Relaxed structures: I4/mmm Ba2SnO4(001) on P4mm BaTiO3(110)

4 cells of Ba2SnO4(001) on 3 of BaTiO3(110), with [010] along [001]; the film is strained by +1.8% and −2.6% in the plane and +0.5% along its normal. The learned potential PET-MAD placed the film on the substrate, for up to three pairs of terminations. DFT then relaxed up to 6 Å on each side of the interface, with the rest of the substrate held and the rest of the film rigid, and the same atoms of each slab alone.

The interface (45 Ba, 111 O, 12 Sn and 21 Ti atoms), relaxed in r2SCAN+rVV10:
189
Lattice="4.0379 0 0 0 16.8694 0 0 0 53.76" pbc="T T F"
O 1.973 1.396 7.377
O 1.973 7.019 7.377
O 1.973 12.642 7.377
Ba 4.036 5.618 8.398
Ba 4.036 11.241 8.398
Ba 4.036 16.864 8.398
Ti 2.059 2.592 8.64
O 3.964 2.929 8.559
Ti 2.059 8.215 8.64
O 3.964 8.552 8.559
Ti 2.059 13.838 8.64
O 3.964 14.175 8.559
O 1.956 4.353 9.883
O 1.956 9.976 9.883
O 1.956 15.599 9.883
O 1.985 1.456 10.047
O 1.985 7.079 10.047
O 1.985 12.703 10.047
Ba 0.016 2.79 11.397
Ti 2.103 5.542 11.353
O 3.947 5.612 11.351
Ba 0.016 8.413 11.397
Ti 2.103 11.165 11.353
O 3.947 11.236 11.351
Ba 0.016 14.036 11.397
Ti 2.103 16.788 11.353
O 3.947 16.859 11.351
O 1.974 1.406 12.779
O 1.974 4.217 12.779
O 1.974 7.029 12.779
O 1.974 9.841 12.779
O 1.974 12.652 12.779
O 1.974 15.464 12.779
Ba 0.013 0 14.185
Ti 2.087 2.812 14.185
O 3.953 2.812 14.185
Ba 0.013 5.623 14.185
Ti 2.087 8.435 14.185
O 3.953 8.435 14.185
Ba 0.013 11.246 14.185
Ti 2.087 14.058 14.185
O 3.953 14.058 14.185
O 1.974 1.406 15.59
O 1.974 4.217 15.59
O 1.974 7.029 15.59
O 1.974 9.841 15.59
O 1.974 12.652 15.59
O 1.974 15.464 15.59
Ti 2.087 0 16.996
O 3.953 0 16.996
Ba 0.013 2.812 16.996
Ti 2.087 5.623 16.996
O 3.953 5.623 16.996
Ba 0.013 8.435 16.996
Ti 2.087 11.246 16.996
O 3.953 11.246 16.996
Ba 0.013 14.058 16.996
O 1.974 1.406 18.402
O 1.974 4.217 18.402
O 1.974 7.029 18.402
O 1.974 9.841 18.402
O 1.974 12.652 18.402
O 1.974 15.464 18.402
Ba 0.013 0 19.808
Ti 2.087 2.812 19.808
O 3.953 2.812 19.808
Ba 0.013 5.623 19.808
Ti 2.087 8.435 19.808
O 3.953 8.435 19.808
Ba 0.013 11.246 19.808
Ti 2.087 14.058 19.808
O 3.953 14.058 19.808
O 1.968 1.456 21.166
O 1.968 7.08 21.175
O 1.967 12.676 21.21
O 1.975 4.247 21.26
O 1.982 9.881 21.258
O 1.972 15.461 21.259
Ba 0.013 2.81 22.53
O 3.932 0.018 22.612
O 3.934 5.65 22.611
Ba 0.014 8.444 22.574
Ti 2.102 11.225 22.614
Ba 0.014 14.112 22.625
Ti 2.119 5.59 22.651
O 3.946 11.295 22.661
Ti 2.107 16.802 22.693
O 1.976 1.521 23.88
O 1.992 7.176 23.862
O 1.991 12.775 23.971
O 1.948 10.04 24.141
O 1.937 4.465 24.188
O 1.94 15.663 24.171
Ti 2.071 2.748 25.162
Ti 2.079 8.29 25.245
O 3.952 2.951 25.296
O 3.948 8.58 25.362
Ti 2.068 13.932 25.359
Ba 4.026 11.3 25.541
O 3.938 14.271 25.491
Ba 4.009 5.585 26.021
Ba 4.008 0.228 26.083
O 1.948 1.721 26.626
O 1.959 7.089 26.564
O 1.953 12.712 26.65
O 3.987 0.446 28.835
O 3.99 4.989 28.76
Ba 1.969 2.752 28.999
O 3.989 9.318 29.03
Ba 1.971 7.225 29.12
Ba 1.969 15.239 29.133
Ba 1.97 11.371 29.155
O 3.987 13.342 29.151
O 3.989 2.792 30.823
O 1.969 0.7 30.927
Sn 3.988 0.666 30.924
O 1.97 4.922 30.902
Sn 3.989 4.933 30.871
O 3.989 7.045 30.985
O 1.97 9.165 31.114
Sn 3.989 9.187 31.072
O 3.988 15.464 31.093
O 3.989 11.273 31.189
O 1.969 13.381 31.165
Sn 3.988 13.358 31.171
Ba 1.97 2.827 32.898
O 3.988 0.776 33.022
O 3.989 4.871 32.976
Ba 1.97 6.994 32.954
Ba 1.969 15.533 33.011
O 3.989 9.086 33.138
Ba 1.97 11.23 33.051
O 3.988 13.408 33.206
O 1.97 2.818 35.615
O 1.97 7.035 35.615
O 1.97 11.253 35.615
O 1.97 15.47 35.615
Ba 3.989 0.709 35.734
Ba 3.989 4.927 35.734
Ba 3.989 9.144 35.734
Ba 3.989 13.361 35.734
O 1.969 0.709 37.692
Sn 1.969 2.818 37.692
O 3.988 2.818 37.692
O 1.969 4.927 37.692
Sn 1.969 7.035 37.692
O 3.988 7.035 37.692
O 1.969 9.144 37.692
Sn 1.969 11.253 37.692
O 3.988 11.253 37.692
O 1.969 13.361 37.692
Sn 1.969 15.47 37.692
O 3.988 15.47 37.692
Ba 3.989 0.709 39.651
Ba 3.989 4.926 39.651
Ba 3.989 9.144 39.651
Ba 3.989 13.361 39.651
O 1.969 2.818 39.77
O 1.969 7.035 39.77
O 1.969 11.252 39.77
O 1.969 15.47 39.77
O 3.987 0.714 42.275
O 3.987 4.932 42.275
O 3.987 9.149 42.275
O 3.987 13.366 42.275
Ba 1.966 2.817 42.397
Ba 1.966 7.035 42.397
Ba 1.966 11.252 42.397
Ba 1.966 15.47 42.397
O 1.968 0.709 44.341
O 1.968 4.926 44.341
O 1.968 9.143 44.341
O 1.968 13.361 44.341
Sn 3.987 0.711 44.351
O 3.987 2.819 44.357
Sn 3.987 4.928 44.351
O 3.987 7.037 44.357
Sn 3.987 9.145 44.351
O 3.987 11.254 44.357
Sn 3.987 13.363 44.351
O 3.987 15.471 44.357
Ba 1.97 2.818 46.303
Ba 1.97 7.035 46.303
Ba 1.97 11.252 46.303
Ba 1.97 15.47 46.303
O 3.984 0.712 46.395
O 3.984 4.93 46.395
O 3.984 9.147 46.395
O 3.984 13.364 46.395

The strained slab of I4/mmm Ba2SnO4(001) alone (24 Ba, 48 O and 12 Sn atoms), relaxed in r2SCAN+rVV10:
84
Lattice="4.0379 0 0 0 16.8694 0 0 0 30.72" pbc="T T F"
O 3.989 0.709 6.651
O 3.989 4.928 6.651
O 3.988 9.144 6.65
O 3.988 13.362 6.651
Ba 1.97 2.818 6.758
Ba 1.97 7.035 6.758
Ba 1.972 11.254 6.758
Ba 1.97 15.47 6.758
O 1.97 0.709 8.707
Sn 3.989 0.71 8.695
O 3.989 2.818 8.691
O 1.97 4.926 8.707
Sn 3.989 4.927 8.695
O 3.989 7.035 8.692
O 1.97 9.144 8.707
Sn 3.989 9.144 8.695
O 3.989 11.253 8.692
O 1.97 13.361 8.707
Sn 3.989 13.362 8.696
O 3.989 15.47 8.692
Ba 1.97 2.818 10.658
Ba 1.97 7.036 10.658
Ba 1.97 11.252 10.658
Ba 1.97 15.47 10.658
O 3.989 0.71 10.771
O 3.989 4.927 10.771
O 3.989 9.145 10.771
O 3.989 13.362 10.771
O 1.971 2.818 13.282
O 1.971 7.035 13.282
O 1.971 11.252 13.282
O 1.971 15.47 13.282
Ba 3.99 0.709 13.402
Ba 3.99 4.926 13.402
Ba 3.99 9.144 13.402
Ba 3.99 13.361 13.402
O 1.971 0.709 15.36
Sn 1.971 2.818 15.36
O 3.99 2.818 15.36
O 1.971 4.926 15.36
Sn 1.971 7.035 15.36
O 3.99 7.035 15.36
O 1.971 9.144 15.36
Sn 1.971 11.252 15.36
O 3.99 11.252 15.36
O 1.971 13.361 15.36
Sn 1.971 15.47 15.36
O 3.99 15.47 15.36
Ba 3.99 0.709 17.318
Ba 3.99 4.926 17.318
Ba 3.99 9.144 17.318
Ba 3.99 13.361 17.318
O 1.971 2.817 17.438
O 1.971 7.035 17.438
O 1.971 11.252 17.438
O 1.971 15.47 17.438
O 3.989 0.714 19.943
O 3.989 4.931 19.943
O 3.989 9.149 19.943
O 3.989 13.366 19.943
Ba 1.967 2.817 20.065
Ba 1.967 7.035 20.065
Ba 1.967 11.252 20.065
Ba 1.967 15.469 20.065
O 1.969 0.708 22.009
Sn 3.988 0.71 22.019
O 3.989 2.819 22.025
O 1.969 4.926 22.009
Sn 3.988 4.928 22.019
O 3.989 7.036 22.025
O 1.969 9.143 22.009
Sn 3.988 9.145 22.019
O 3.989 11.254 22.025
O 1.969 13.361 22.009
Sn 3.988 13.362 22.019
O 3.989 15.471 22.025
Ba 1.972 2.817 23.971
Ba 1.972 7.035 23.971
Ba 1.972 11.252 23.971
Ba 1.972 15.47 23.971
O 3.986 0.712 24.062
O 3.986 4.929 24.062
O 3.986 9.147 24.062
O 3.986 13.364 24.062
